Relaxed surfaces of YNiO3 (Pnma)

Miller indices refer to the conventional cell with roughly a = 5.5 Å, b = 7.4 Å, c = 5.2 Å. A slab's termination, or an adsorbate's site, needn't be the most stable one. Unless it was free, the lattice is the bulk crystal's, which may come from another functional.

A (010) slab (4 Ni, 12 O and 4 Y atoms, net moment 3.9 μB), relaxed in RPBE with the first 10 atoms held:
20
Lattice="5.2505 0 0 0 5.6395 0 0 0 21.3183" pbc="T T F"
O 3.595 1.189 6.56
O 4.281 4.009 6.56
Ni 5.104 0.154 6.847
Ni 2.771 2.974 6.847
O 1.049 1.63 7.288
O 1.576 4.45 7.288
Y 2.515 0.439 8.67
O 3.182 2.634 8.67
Y 0.111 3.259 8.67
O 4.694 5.453 8.67
O 1.008 1.763 10.265
O 1.617 4.583 10.265
Ni 5.213 0.004 10.599
Ni 2.663 2.824 10.599
O 3.636 1.104 11.042
O 4.24 3.924 11.042
Y 0.125 2.365 12.204
Y 2.5 5.185 12.204
O 0.453 0.221 12.671
O 2.172 3.041 12.671

A (010) slab (4 Ni, 12 O and 4 Y atoms, net moment 3.9 μB), relaxed in RPBE with the first 10 atoms held:
20
Lattice="5.2505 0 0 0 5.6395 0 0 0 21.3183" pbc="T T F"
O 0.473 0.218 6.226
O 2.152 3.038 6.226
Y 0.115 2.351 6.707
Y 2.51 5.17 6.707
O 3.649 1.091 7.879
O 4.226 3.91 7.879
Ni 0 0 8.274
Ni 2.625 2.82 8.274
O 1.024 1.729 8.67
O 1.601 4.549 8.67
O 3.158 2.638 10.103
O 4.717 5.458 10.103
Y 2.505 0.399 10.386
Y 0.12 3.218 10.386
O 1.089 1.643 11.67
O 1.536 4.463 11.67
Ni 5.127 0.139 12.024
Ni 2.749 2.959 12.024
O 3.631 1.213 12.289
O 4.245 4.033 12.289

A (010) slab with Cl added as an adsorbate (1 Cl, 4 Ni, 12 O and 4 Y atoms, net moment 3.5 μB), relaxed in RPBE with the first 10 atoms held:
21
Lattice="5.2505 0 0 0 5.6395 0 0 0 21.3183" pbc="T T F"
O 3.595 1.189 6.56
O 4.281 4.009 6.56
Ni 5.104 0.154 6.847
Ni 2.771 2.974 6.847
O 1.049 1.63 7.288
O 1.576 4.45 7.288
Y 2.515 0.439 8.67
O 3.182 2.634 8.67
Y 0.111 3.259 8.67
O 4.694 5.453 8.67
O 1 1.748 10.176
O 1.631 4.584 10.22
Ni 2.615 2.815 10.536
Ni 0.017 0.033 10.568
O 3.659 1.097 11.038
O 4.234 3.929 10.968
Y 5.244 2.4 12.343
Y 2.639 5.095 12.346
O 0.56 0.241 12.435
O 2.09 2.965 12.373
Cl 4.202 3.88 14.425
